Relaxed structures from a DFT study of Ge on As's site at the coherent twin boundary on (111) in InAs (F-43m)

They can include metastable forms and reference structures, such as a clean host or a free molecule. Learned potentials proposed many of the starting structures, and made any amorphous part.

A guest at one site (As119GeIn120, charge -1), relaxed in r2SCAN:
240
Lattice="12.9594 -7.4821 0 0 14.9643 0 0 0 35.287" pbc="T T T"
In 6.479 -3.74 0.001
In 0.001 0 -0.002
In 4.322 0 -0.002
In 8.639 0.001 0.001
In 2.161 3.742 -0.002
In 10.802 3.742 0
In 0.001 7.481 0.001
In 4.321 7.481 0.001
In 8.642 7.484 0.001
As 6.478 -3.738 2.642
As 10.794 -3.737 2.629
As 0.003 0.002 2.636
As 4.319 0.002 2.636
As 8.637 0.002 2.642
As 2.161 3.739 2.636
As 6.487 3.745 2.629
As 10.803 3.744 2.642
As 0.001 7.479 2.642
As 4.32 7.479 2.642
As 8.644 7.484 2.642
As 2.161 11.217 2.629
In 8.64 -4.984 3.526
In 12.953 -4.983 3.52
In 6.475 -1.243 3.532
In 10.798 -1.247 3.526
In 4.329 2.499 3.52
In 8.642 2.498 3.526
In 2.161 6.229 3.532
In 6.484 6.235 3.526
In 10.806 6.239 3.532
In 0.003 9.975 3.526
In 4.319 9.975 3.526
In 2.161 13.709 3.52
As 2.16 -1.237 6.146
As 0.008 2.49 6.146
As 4.312 2.49 6.147
As 8.641 -4.986 6.165
As 6.472 -1.241 6.172
As 10.8 -1.248 6.165
As 8.639 2.496 6.165
As 2.161 6.226 6.171
As 6.481 6.234 6.165
As 10.809 6.241 6.171
As 0.002 9.977 6.165
As 4.318 9.978 6.166
In 10.8 1.248 7.05
In 6.48 8.73 7.05
In 10.811 -6.223 7.06
In 8.634 -2.49 7.052
In 12.956 -2.508 7.06
In 2.16 1.248 7.11
In 6.47 1.259 7.06
In 4.326 4.974 7.06
In 8.647 4.993 7.052
In 2.161 8.722 7.052
In 0.017 12.475 7.06
In 4.305 12.475 7.06
As 10.793 -6.218 9.712
As 8.633 -2.491 9.705
As 12.942 -2.498 9.712
Ge 2.159 1.247 9.705
As 10.8 1.247 9.702
As 6.486 1.264 9.712
As 4.337 4.985 9.712
As 8.645 4.992 9.705
As 2.16 8.722 9.705
As 6.479 8.729 9.702
As 0.011 12.456 9.712
As 4.307 12.457 9.712
In 2.158 -1.191 10.564
In 6.465 -1.239 10.561
In 10.795 -1.245 10.575
In 0.048 2.465 10.564
In 4.27 2.465 10.563
In 8.644 2.495 10.574
In 12.958 2.489 10.575
In 2.159 6.219 10.561
In 6.482 6.238 10.575
In 10.812 6.243 10.561
In 4.32 9.972 10.575
In 8.634 9.977 10.575
As 8.636 -4.983 13.226
As 12.943 -4.979 13.227
As 6.471 -1.242 13.217
As 10.794 -1.247 13.225
As 4.334 2.503 13.226
As 8.642 2.499 13.225
As 2.16 6.225 13.216
As 6.485 6.235 13.225
As 10.808 6.24 13.216
As 0.002 9.971 13.225
As 4.316 9.972 13.226
As 2.16 13.7 13.227
In 6.474 -3.737 14.095
In 10.797 -3.741 14.111
In 0.012 0.007 14.095
In 4.306 0.007 14.095
In 8.632 0.001 14.094
In 2.159 3.725 14.094
In 6.48 3.741 14.111
In 10.803 3.746 14.094
In 0.002 7.475 14.094
In 4.317 7.475 14.094
In 8.646 7.483 14.095
In 2.159 11.222 14.111
As 6.476 -3.74 16.748
As 8.636 0.001 16.748
As 2.16 3.741 16.75
As 10.802 3.742 16.748
As -0.001 7.478 16.748
As 4.319 7.478 16.748
As 8.642 7.483 16.748
As 10.792 -3.738 16.762
As -0.001 -0.001 16.75
As 4.319 -0.001 16.75
As 6.486 3.744 16.761
As 2.159 11.215 16.761
In 10.801 -6.235 17.629
In 4.317 -2.493 17.629
In 8.633 -2.491 17.632
In 2.159 1.246 17.628
In 6.477 1.247 17.629
In 10.799 1.246 17.623
In 0 4.985 17.629
In 4.319 4.985 17.629
In 8.645 4.991 17.632
In 2.159 8.721 17.632
In 6.479 8.728 17.623
In 0.001 12.471 17.629
As 10.799 -6.236 20.28
As 4.319 -2.495 20.28
As 8.636 -2.493 20.282
As 2.159 1.246 20.279
As 6.48 1.246 20.28
As 10.799 1.246 20.274
As -0.001 4.987 20.28
As 4.32 4.987 20.28
As 8.642 4.989 20.282
As 2.159 8.725 20.282
As 6.479 8.728 20.275
As -0.001 12.469 20.28
In 6.477 -1.247 21.161
In 10.798 -1.247 21.156
In -0.001 2.493 21.158
In 4.319 2.493 21.158
In 8.64 2.493 21.156
In 2.159 6.232 21.161
In 6.48 6.235 21.156
In 10.801 6.235 21.161
In -0.001 9.974 21.156
In 4.319 9.974 21.156
In 8.638 9.975 21.156
In 2.159 13.716 21.158
As 8.639 -4.989 23.804
As 2.16 -1.248 23.805
As 6.479 -1.247 23.808
As 10.799 -1.248 23.804
As -0.001 2.493 23.805
As 4.32 2.493 23.805
As 8.64 2.493 23.804
As 2.16 6.233 23.808
As 6.48 6.235 23.804
As 10.8 6.235 23.808
As 0 9.975 23.804
As 4.32 9.975 23.804
In 10.798 -3.742 24.691
In 0 -0.001 24.692
In 4.318 -0.001 24.692
In 8.639 0 24.691
In 2.159 3.739 24.692
In 6.48 3.74 24.691
In 10.799 3.74 24.691
In -0.001 7.481 24.691
In 4.32 7.481 24.691
In 8.639 7.482 24.691
In 2.159 11.221 24.691
In 6.479 11.222 24.691
As 6.48 -3.742 27.346
As 10.8 -3.741 27.346
As 0.001 0 27.347
As 4.32 0 27.347
As 8.64 0 27.346
As 2.16 3.74 27.346
As 6.481 3.741 27.346
As 10.8 3.74 27.346
As 0 7.482 27.346
As 4.321 7.482 27.346
As 8.64 7.482 27.346
As 2.16 11.222 27.346
In 8.64 -4.988 28.229
In 2.161 -1.248 28.229
In 6.48 -1.247 28.227
In 10.8 -1.247 28.229
In 0.001 2.494 28.229
In 4.321 2.494 28.229
In 8.641 2.494 28.229
In 2.161 6.234 28.227
In 6.481 6.235 28.229
In 10.801 6.235 28.227
In 0.001 9.976 28.229
In 4.321 9.976 28.229
As 8.639 -4.988 30.872
As 2.161 -1.248 30.872
As 6.479 -1.247 30.869
As 10.799 -1.247 30.872
As 0 2.494 30.872
As 4.321 2.494 30.872
As 8.641 2.494 30.872
As 2.16 6.233 30.869
As 6.481 6.235 30.872
As 10.801 6.236 30.869
As 0.001 9.975 30.872
As 4.32 9.975 30.872
In 10.8 -6.235 31.756
In 4.321 -2.495 31.756
In 8.638 -2.493 31.755
In 2.161 1.247 31.757
In 6.481 1.247 31.756
In 10.8 1.247 31.758
In 0.001 4.988 31.756
In 4.321 4.988 31.756
In 8.643 4.989 31.755
In 2.161 8.726 31.755
In 6.481 8.729 31.759
In 0.001 12.47 31.756
As 10.8 -6.234 34.397
As 4.32 -2.494 34.397
As 8.636 -2.491 34.396
As 2.161 1.247 34.398
As 6.481 1.248 34.397
As 10.8 1.247 34.401
As 0 4.988 34.397
As 4.321 4.988 34.397
As 8.645 4.991 34.396
As 2.161 8.724 34.396
As 6.481 8.729 34.402
As 0.001 12.47 34.397
In 10.796 -3.738 35.279
In 6.485 3.744 35.279
In 2.161 11.218 35.279

A guest at one site (As119GeIn120, charge -1), relaxed in r2SCAN:
240
Lattice="12.9594 -7.4821 0 0 14.9643 0 0 0 35.287" pbc="T T T"
In 10.8 -3.738 0
In 0.006 0.003 0.005
In 8.636 0.003 0.005
In 12.958 0 0
In 10.802 3.744 0
In 4.321 7.477 0.005
In 8.644 7.482 0
In 2.163 11.221 0
In 6.479 11.221 0
As 6.478 -3.74 2.64
As 10.802 -3.739 2.64
As 0.009 0.005 2.646
As 4.32 0.009 2.623
As 8.633 0.005 2.645
As 2.168 3.737 2.623
As 6.473 3.737 2.623
As 10.799 3.743 2.64
As 0 7.48 2.64
As 4.321 7.474 2.645
As 8.641 7.48 2.64
As 2.162 11.224 2.64
In 8.641 -4.988 3.517
In 2.175 -1.243 3.529
In 6.466 -1.243 3.529
In 10.794 -1.243 3.522
In 0.011 2.505 3.53
In 8.63 2.506 3.529
In 2.157 6.221 3.529
In 6.485 6.221 3.529
In 10.807 6.239 3.522
In 0.001 9.976 3.517
In 4.321 9.969 3.522
In 4.32 2.495 3.579
As 8.64 -4.987 6.159
As 12.953 -5.001 6.171
As 6.494 -1.244 6.171
As 10.804 -1.249 6.166
Ge 4.32 2.495 6.163
As 8.646 2.481 6.171
As 2.169 6.247 6.171
As 6.472 6.248 6.171
As 10.795 6.233 6.166
As 0.001 9.976 6.159
As 4.32 9.982 6.166
As 2.145 13.719 6.171
In 10.795 -6.233 7.039
In 4.32 -2.479 7.031
In 8.642 -2.497 7.039
In 10.805 1.249 7.039
In 2.209 1.276 7.023
In 6.432 1.276 7.023
In 4.321 4.934 7.023
In 0.012 4.982 7.031
In 8.628 4.982 7.031
In 2.158 8.733 7.039
In 6.483 8.734 7.039
In -0.001 12.466 7.039
As 10.798 -6.235 9.7
As 4.319 -2.488 9.696
As 8.639 -2.494 9.7
As 2.149 1.242 9.698
As 6.489 1.242 9.698
As 10.8 1.247 9.7
As 0.004 4.986 9.696
As 4.319 5 9.698
As 8.634 4.986 9.696
As 12.958 4.987 9.7
As 2.159 8.73 9.7
As 6.479 8.731 9.7
In 8.638 -4.988 10.575
In 10.804 -1.25 10.57
In 2.157 -1.241 10.577
In 6.48 -1.24 10.577
In 0.004 2.49 10.577
In 4.318 2.494 10.555
In 8.634 2.49 10.577
In 2.165 6.233 10.577
In 6.473 6.233 10.577
In 10.793 6.232 10.57
In -0.001 9.976 10.575
In 4.319 9.983 10.57
As 8.639 -4.987 13.226
As 12.956 -4.985 13.228
As 6.478 -1.25 13.228
As 10.798 -1.246 13.222
As 4.319 2.495 13.214
As 8.641 2.497 13.228
As 2.156 6.236 13.228
As 6.482 6.236 13.228
As 10.799 6.236 13.222
As -0.001 9.976 13.226
As 4.319 9.976 13.222
As 2.16 13.714 13.228
In 10.797 -3.739 14.104
In 0 0.001 14.1
In 4.319 0.004 14.099
In 8.637 0.001 14.099
In 12.956 0 14.104
In 2.162 3.739 14.1
In 6.475 3.739 14.099
In 10.799 3.743 14.104
In 4.319 7.481 14.099
In 8.641 7.483 14.104
In 2.16 11.222 14.104
In 6.477 11.222 14.104
As 10.798 -3.74 16.754
As -0.001 0 16.751
As 4.319 0 16.751
As 8.639 0 16.751
As 12.957 0.001 16.754
As 2.159 3.741 16.751
As 6.479 3.741 16.751
As 10.8 3.742 16.754
As 4.319 7.482 16.751
As 8.64 7.483 16.754
As 2.159 11.222 16.754
As 6.479 11.222 16.754
In 10.8 -6.235 17.632
In 4.319 -2.494 17.631
In 8.638 -2.493 17.632
In 2.159 1.247 17.631
In 6.478 1.247 17.63
In 10.797 1.247 17.632
In -0.001 4.988 17.631
In 4.319 4.988 17.63
In 8.638 4.988 17.631
In 2.159 8.728 17.632
In 6.478 8.728 17.632
In 0 12.471 17.632
As 10.799 -6.235 20.281
As 4.319 -2.494 20.279
As 8.639 -2.494 20.28
As 2.159 1.247 20.279
As 6.479 1.247 20.279
As 10.799 1.247 20.28
As -0.001 4.988 20.279
As 4.319 4.988 20.279
As 8.639 4.988 20.279
As 2.16 8.729 20.281
As 6.479 8.729 20.281
As 0 12.471 20.281
In 8.639 -4.988 21.16
In 2.16 -1.247 21.161
In 6.478 -1.247 21.161
In 10.799 -1.247 21.161
In 0 2.494 21.161
In 4.319 2.494 21.16
In 8.638 2.494 21.161
In 2.159 6.234 21.161
In 6.479 6.234 21.161
In 10.798 6.235 21.161
In -0.001 9.976 21.16
In 4.319 9.976 21.161
As 8.64 -4.988 23.805
As 2.16 -1.248 23.806
As 6.479 -1.248 23.805
As 10.799 -1.247 23.806
As 0 2.494 23.806
As 4.32 2.494 23.805
As 8.64 2.494 23.805
As 2.159 6.235 23.806
As 6.48 6.235 23.805
As 10.799 6.235 23.806
As 0 9.976 23.805
As 4.32 9.976 23.806
In 6.48 -3.742 24.695
In 10.799 -3.741 24.695
In 0 0 24.692
In 4.319 0 24.694
In 8.639 0 24.692
In 2.16 3.74 24.694
In 6.479 3.74 24.694
In 10.8 3.741 24.695
In -0.001 7.482 24.695
In 4.319 7.481 24.692
In 8.639 7.482 24.695
In 2.159 11.222 24.695
As 6.481 -3.742 27.347
As 10.8 -3.741 27.347
As 0.003 0.001 27.344
As 4.321 0 27.347
As 8.639 0.001 27.344
As 2.161 3.741 27.347
As 6.481 3.741 27.347
As 10.801 3.741 27.347
As 0 7.482 27.347
As 4.321 7.48 27.344
As 8.641 7.482 27.347
As 2.161 11.222 27.347
In 8.641 -4.988 28.234
In 2.161 -1.247 28.231
In 6.481 -1.247 28.231
In 10.798 -1.246 28.23
In 0.001 2.494 28.231
In 4.321 2.494 28.232
In 8.641 2.494 28.231
In 2.161 6.235 28.231
In 6.481 6.235 28.231
In 10.803 6.237 28.23
In 0.001 9.976 28.233
In 4.321 9.973 28.23
As 8.641 -4.988 30.875
As 2.162 -1.248 30.871
As 6.48 -1.248 30.871
As 10.796 -1.245 30.87
As 0.001 2.494 30.871
As 4.321 2.494 30.873
As 8.641 2.495 30.871
As 2.16 6.234 30.871
As 6.481 6.234 30.871
As 10.805 6.237 30.87
As 0.001 9.976 30.875
As 4.321 9.971 30.87
In 10.802 -6.234 31.761
In 8.639 -2.493 31.761
In 12.957 -2.492 31.752
In 2.161 1.247 31.759
In 6.482 1.247 31.759
In 10.8 1.248 31.761
In 4.321 4.989 31.759
In 8.645 4.991 31.752
In 2.161 8.727 31.761
In 6.481 8.727 31.761
In 0.003 12.471 31.761
In 4.321 12.465 31.752
As 10.804 -6.234 34.402
As 8.638 -2.492 34.402
As 12.954 -2.49 34.39
As 2.163 1.248 34.397
As 6.479 1.248 34.397
As 10.798 1.248 34.402
As 4.321 4.986 34.398
As 8.647 4.992 34.39
As 2.161 8.726 34.402
As 6.481 8.726 34.402
As 0.004 12.472 34.402
As 4.321 12.463 34.39
In 4.321 -0.009 35.282
In 2.153 3.746 35.282
In 6.489 3.746 35.282

A guest at one site (As119GeIn120, charge -1), relaxed in r2SCAN:
240
Lattice="12.9594 -7.4821 0 0 14.9643 0 0 0 35.287" pbc="T T T"
In 0.001 0.001 -0.003
In 8.64 0 -0.003
In 4.321 7.482 -0.003
As 10.797 -3.739 2.636
As 0.001 0.001 2.639
As 4.32 0.002 2.637
As 8.639 0.001 2.639
As 12.957 0.002 2.636
As 2.161 3.741 2.637
As 6.479 3.741 2.637
As 10.802 3.743 2.636
As 4.32 7.482 2.639
As 8.642 7.484 2.636
As 2.16 11.222 2.636
As 6.48 11.222 2.636
In 8.64 -4.987 3.525
In 2.162 -1.248 3.521
In 6.479 -1.248 3.521
In 10.799 -1.245 3.526
In -0.001 2.498 3.521
In 4.32 2.495 3.531
In 8.641 2.498 3.521
In 2.157 6.236 3.521
In 6.483 6.236 3.521
In 10.801 6.237 3.525
In 0 9.977 3.526
In 4.32 9.977 3.526
As 8.639 -4.987 6.165
As 12.956 -4.984 6.159
As 6.478 -1.249 6.159
As 10.8 -1.246 6.166
As 4.32 2.495 6.167
As 8.642 2.498 6.159
As 2.156 6.238 6.158
As 6.483 6.238 6.159
As 10.799 6.236 6.165
As 0 9.978 6.165
As 4.32 9.978 6.166
As 2.16 13.715 6.159
In 10.801 -6.233 7.057
In 4.32 -2.491 7.062
In 8.639 -2.491 7.057
In 2.153 1.245 7.051
In 6.486 1.245 7.052
In 10.798 1.249 7.057
In 0.001 4.989 7.061
In 4.32 4.997 7.051
In 8.639 4.989 7.061
In 2.16 8.73 7.057
In 6.48 8.73 7.057
In 0.001 12.473 7.057
As 10.8 -6.234 9.706
As 4.319 -2.484 9.71
As 8.638 -2.492 9.706
As 10.797 1.248 9.706
As 2.166 1.252 9.689
As 6.471 1.253 9.689
As 0.006 4.985 9.71
As 4.319 4.98 9.689
As 8.631 4.985 9.71
As 2.16 8.729 9.706
As 6.478 8.729 9.706
As 0 12.472 9.706
In 8.638 -4.987 10.584
In 2.155 -1.232 10.595
In 6.482 -1.231 10.595
In 10.804 -1.25 10.585
In 0.009 2.484 10.595
In 4.318 2.495 10.646
In 8.628 2.484 10.595
In 2.173 6.232 10.595
In 6.464 6.232 10.595
In 10.793 6.232 10.585
In -0.001 9.977 10.585
In 4.318 9.984 10.585
As 8.639 -4.988 13.227
As 12.952 -4.974 13.236
As 6.47 -1.258 13.237
As 10.794 -1.244 13.229
Ge 4.32 2.494 13.231
As 8.645 2.508 13.237
As 2.145 6.232 13.237
As 6.494 6.233 13.237
As 10.804 6.238 13.229
As 0 9.976 13.227
As 4.319 9.971 13.229
As 2.169 13.706 13.237
In 10.794 -3.74 14.099
In 0.011 0.006 14.09
In 8.627 0.007 14.091
In 12.957 0.002 14.099
In 4.319 0.056 14.086
In 2.207 3.711 14.085
In 6.431 3.713 14.086
In 10.803 3.741 14.099
In 4.319 7.469 14.09
In 8.641 7.485 14.098
In 2.158 11.22 14.1
In 6.48 11.22 14.099
As 0.008 0.004 16.745
As 8.633 0.004 16.746
As 2.145 3.749 16.75
As 4.32 7.473 16.745
As 10.797 -3.738 16.751
As 4.32 -0.019 16.751
As 12.954 -0.002 16.751
As 6.495 3.749 16.75
As 10.802 3.745 16.751
As 8.645 7.481 16.751
As 2.163 11.218 16.752
As 6.477 11.218 16.751
In 10.805 -6.235 17.621
In 8.635 -2.491 17.622
In 10.794 1.248 17.622
In 2.173 1.254 17.62
In 6.466 1.254 17.619
In -0.001 4.987 17.637
In 4.32 4.971 17.619
In 8.64 4.987 17.637
In 2.161 8.722 17.622
In 6.478 8.722 17.622
In 0.004 12.473 17.621
In 4.32 12.468 17.637
As 10.803 -6.235 20.275
As 8.637 -2.494 20.275
As 12.953 -2.492 20.287
As 2.161 1.245 20.276
As 6.48 1.246 20.275
As 10.798 1.247 20.275
As 4.32 4.986 20.275
As 8.647 4.99 20.287
As 2.16 8.724 20.275
As 6.481 8.724 20.275
As 0.003 12.47 20.275
As 4.321 12.461 20.288
In 2.162 -1.247 21.155
In 6.478 -1.247 21.155
In 10.794 -1.245 21.158
In 0.003 2.493 21.154
In 4.32 2.492 21.154
In 8.638 2.493 21.155
In 2.161 6.231 21.155
In 6.479 6.231 21.154
In 10.806 6.237 21.158
In 0 9.974 21.15
In 4.32 9.967 21.158
In 8.64 9.974 21.15
As 8.641 -4.99 23.8
As 6.481 -1.249 23.804
As 10.797 -1.247 23.807
As 0.001 2.492 23.804
As 4.321 2.492 23.804
As 8.641 2.492 23.804
As 2.161 6.233 23.804
As 6.481 6.233 23.804
As 10.804 6.235 23.807
As 0.001 9.974 23.801
As 4.321 9.971 23.807
As 2.161 13.715 23.805
In 10.799 -3.743 24.687
In 0.003 -0.001 24.692
In 4.32 -0.002 24.688
In 8.638 -0.001 24.692
In 2.16 3.739 24.688
In 6.48 3.739 24.688
In 10.801 3.739 24.687
In 0 7.48 24.687
In 4.32 7.478 24.691
In 8.641 7.48 24.687
In 2.16 11.22 24.687
In 6.48 11.22 24.687
As 6.481 -3.743 27.345
As 10.801 -3.742 27.345
As 0.002 -0.001 27.348
As 4.321 -0.001 27.345
As 8.64 -0.001 27.348
As 2.161 3.74 27.345
As 6.481 3.74 27.345
As 10.801 3.74 27.345
As 0.001 7.481 27.345
As 4.321 7.48 27.348
As 8.641 7.481 27.344
As 2.161 11.222 27.345
In 8.641 -4.989 28.226
In 2.162 -1.249 28.226
In 6.481 -1.249 28.226
In 10.802 -1.248 28.225
In 0.002 2.494 28.226
In 4.322 2.493 28.226
In 8.641 2.494 28.226
In 2.161 6.234 28.226
In 6.482 6.234 28.226
In 10.801 6.234 28.225
In 0.002 9.975 28.226
In 4.322 9.975 28.225
As 8.641 -4.989 30.871
As 2.161 -1.248 30.871
As 6.48 -1.248 30.871
As 10.801 -1.248 30.871
As 0.001 2.494 30.871
As 4.321 2.493 30.871
As 8.64 2.494 30.871
As 2.16 6.234 30.871
As 6.481 6.234 30.871
As 10.8 6.234 30.87
As 0.001 9.975 30.871
As 4.321 9.976 30.871
In 10.801 -6.236 31.753
In 4.321 -2.495 31.755
In 8.641 -2.494 31.753
In 2.161 1.246 31.753
In 6.481 1.246 31.754
In 10.8 1.247 31.753
In 0.001 4.988 31.755
In 4.321 4.988 31.753
In 8.641 4.988 31.755
In 2.161 8.728 31.753
In 6.481 8.728 31.753
In 0.002 12.47 31.753
As 10.801 -6.234 34.397
As 4.32 -2.494 34.398
As 8.639 -2.493 34.397
As 2.16 1.247 34.397
As 6.48 1.247 34.397
As 10.799 1.248 34.397
As 0 4.988 34.398
As 4.32 4.988 34.397
As 8.64 4.988 34.398
As 2.16 8.728 34.397
As 6.48 8.728 34.397
As 0.002 12.471 34.397
In 6.481 -3.742 35.282
In 10.799 -3.74 35.281
In 4.321 0.001 35.283
In 2.161 3.741 35.283
In 6.48 3.741 35.283
In 10.802 3.742 35.282
In -0.001 7.483 35.282
In 8.642 7.483 35.281
In 2.161 11.222 35.282

A guest at one site (As119GeIn120, charge -1), relaxed in r2SCAN:
240
Lattice="12.9594 -7.4821 0 0 14.9643 0 0 0 35.287" pbc="T T T"
In 10.797 -3.755 0.003
In 4.31 0.011 0.004
In 2.165 3.727 0.003
In 10.815 3.745 0.003
In 8.651 7.493 0.003
In 2.147 11.227 0.003
In 0.001 0 0.052
As 6.485 -3.743 2.639
As 10.81 -3.73 2.646
Ge 0.001 0.001 2.638
As 4.327 -0.013 2.647
As 8.641 0 2.636
As 6.476 3.739 2.639
As 10.786 3.743 2.646
As 2.152 3.753 2.646
As 0.001 7.488 2.639
As 4.32 7.483 2.636
As 8.634 7.47 2.646
As 2.175 11.226 2.646
In 8.652 -4.994 3.5
In 2.112 -1.217 3.493
In 6.485 -1.246 3.508
In 10.8 -1.244 3.508
In 0.002 2.439 3.495
In 4.31 2.489 3.5
In 8.639 2.491 3.508
In 2.163 6.239 3.509
In 6.477 6.236 3.508
In 10.849 6.264 3.492
In 0.001 9.99 3.5
In 4.323 9.974 3.508
As 8.647 -4.991 6.155
As 2.176 -1.255 6.157
As 6.483 -1.251 6.16
As 10.803 -1.242 6.16
As 0.001 2.513 6.158
As 4.314 2.491 6.155
As 8.636 2.496 6.16
As 2.158 6.24 6.16
As 6.479 6.232 6.159
As 10.785 6.227 6.156
As 0.001 9.985 6.155
As 4.326 9.978 6.16
In 10.814 -6.242 7.031
In 8.645 -2.496 7.036
In 2.148 1.241 7.032
In 6.476 1.246 7.036
In 10.802 1.254 7.036
In 4.317 4.986 7.036
In 8.641 4.989 7.05
In 2.161 8.736 7.036
In 6.486 8.728 7.036
In 0.001 12.487 7.032
In 4.322 -2.493 7.05
In 0.002 4.99 7.05
As 10.801 -6.235 9.696
As 4.325 -2.496 9.71
As 8.642 -2.494 9.699
As 2.16 1.248 9.697
As 6.478 1.246 9.698
As 10.8 1.25 9.698
As 0.001 4.994 9.71
As 4.318 4.988 9.699
As 8.636 4.986 9.709
As 2.161 8.732 9.698
As 6.482 8.729 9.698
As 0.001 12.472 9.696
In 8.643 -4.989 10.575
In 2.16 -1.246 10.574
In 6.483 -1.247 10.579
In 10.799 -1.243 10.579
In 0 2.494 10.574
In 4.317 2.493 10.575
In 8.637 2.492 10.579
In 2.161 6.239 10.579
In 6.477 6.235 10.579
In 10.8 6.236 10.574
In 0 9.98 10.575
In 4.322 9.974 10.579
As 8.64 -4.987 13.225
As 2.16 -1.246 13.224
As 6.482 -1.245 13.228
As 10.799 -1.245 13.228
As 0.001 2.495 13.225
As 4.32 2.495 13.225
As 8.64 2.493 13.228
As 2.162 6.237 13.228
As 6.479 6.237 13.228
As 10.8 6.236 13.224
As 0.001 9.977 13.225
As 4.321 9.975 13.228
In 6.48 -3.741 14.104
In 10.8 -3.741 14.104
In 0 0 14.104
In 4.319 0 14.104
In 8.64 0.001 14.11
In 2.16 3.741 14.104
In 6.48 3.742 14.104
In 10.8 3.742 14.104
In 0 7.483 14.105
In 4.32 7.483 14.11
In 8.64 7.482 14.104
In 2.16 11.224 14.104
As 6.48 -3.741 16.753
As 10.8 -3.741 16.752
As 0 0 16.752
As 4.32 0 16.752
As 8.64 0 16.757
As 2.16 3.741 16.752
As 6.48 3.741 16.753
As 10.8 3.742 16.752
As 0 7.483 16.753
As 4.32 7.482 16.757
As 8.64 7.482 16.752
As 2.16 11.224 16.752
In 10.799 -6.235 17.634
In 4.32 -2.494 17.634
In 8.64 -2.495 17.635
In 2.16 1.247 17.634
In 6.479 1.247 17.635
In 10.8 1.248 17.635
In 0 4.988 17.634
In 4.319 4.987 17.635
In 8.639 4.988 17.634
In 2.159 8.73 17.635
In 6.48 8.73 17.635
In 0 12.47 17.634
As 10.799 -6.235 20.28
As 4.32 -2.494 20.28
As 8.639 -2.495 20.28
As 2.16 1.247 20.28
As 6.479 1.247 20.281
As 10.8 1.247 20.28
As 0 4.988 20.28
As 4.32 4.987 20.281
As 8.639 4.988 20.28
As 2.159 8.729 20.28
As 6.48 8.729 20.28
As 0 12.47 20.28
In 8.639 -4.989 21.164
In 2.159 -1.247 21.163
In 6.48 -1.247 21.163
In 10.799 -1.247 21.163
In 0 2.494 21.163
In 4.319 2.494 21.164
In 8.639 2.493 21.163
In 2.16 6.235 21.163
In 6.479 6.235 21.163
In 10.799 6.235 21.163
In 0 9.976 21.164
In 4.319 9.975 21.162
As 8.639 -4.988 23.807
As 2.16 -1.248 23.805
As 6.48 -1.247 23.805
As 10.798 -1.248 23.805
As 0 2.493 23.805
As 4.32 2.494 23.807
As 8.64 2.493 23.805
As 2.161 6.234 23.805
As 6.479 6.235 23.805
As 10.799 6.235 23.805
As 0 9.975 23.807
As 4.319 9.975 23.805
In 6.477 -3.741 24.695
In 10.799 -3.742 24.696
In -0.001 -0.001 24.697
In 4.319 -0.001 24.696
In 8.639 -0.001 24.698
In 2.159 3.741 24.696
In 6.481 3.741 24.695
In 10.799 3.74 24.696
In -0.001 7.479 24.695
In 4.319 7.481 24.698
In 8.639 7.481 24.696
In 2.159 11.222 24.696
As 6.475 -3.739 27.345
As 10.799 -3.742 27.346
As 0 -0.001 27.347
As 4.32 0 27.346
As 8.64 -0.001 27.349
As 2.161 3.74 27.346
As 6.484 3.743 27.345
As 10.8 3.74 27.346
As 0 7.476 27.345
As 4.32 7.481 27.349
As 8.64 7.482 27.346
As 2.159 11.222 27.346
In 8.636 -4.986 28.227
In 2.161 -1.248 28.234
In 6.479 -1.246 28.235
In 10.8 -1.25 28.235
In 0.001 2.494 28.234
In 4.325 2.496 28.227
In 8.642 2.494 28.235
In 2.161 6.233 28.235
In 6.482 6.236 28.235
In 10.8 6.234 28.234
In 0.001 9.971 28.227
In 4.318 9.976 28.235
As 8.633 -4.985 30.864
As 10.8 -1.251 30.875
As 2.158 -1.246 30.871
As 6.477 -1.246 30.875
As 0 2.491 30.871
As 4.326 2.497 30.864
As 8.642 2.495 30.875
As 2.16 6.231 30.875
As 6.483 6.236 30.875
As 10.802 6.236 30.871
As 0 9.968 30.864
As 4.317 9.977 30.875
In 10.792 -6.231 31.755
In 4.316 -2.492 31.765
In 8.637 -2.495 31.761
In 6.481 1.249 31.76
In 10.802 1.244 31.76
In 2.168 1.251 31.755
In 0.001 4.982 31.765
In 4.323 4.987 31.761
In 8.645 4.99 31.765
In 2.158 8.727 31.76
In 6.479 8.731 31.76
In 0 12.46 31.756
As 10.807 -6.239 34.384
As 4.313 -2.489 34.405
As 8.64 -2.496 34.401
As 2.153 1.243 34.384
As 6.479 1.248 34.401
As 10.802 1.247 34.4
As 0.001 4.979 34.405
As 4.321 4.986 34.401
As 8.648 4.993 34.405
As 2.159 8.73 34.401
As 6.481 8.73 34.4
As 0 12.479 34.384
In 6.474 -3.737 35.282
In 8.64 0 35.279
In 6.487 3.745 35.282
In 0.001 7.475 35.282
In 4.321 7.483 35.279
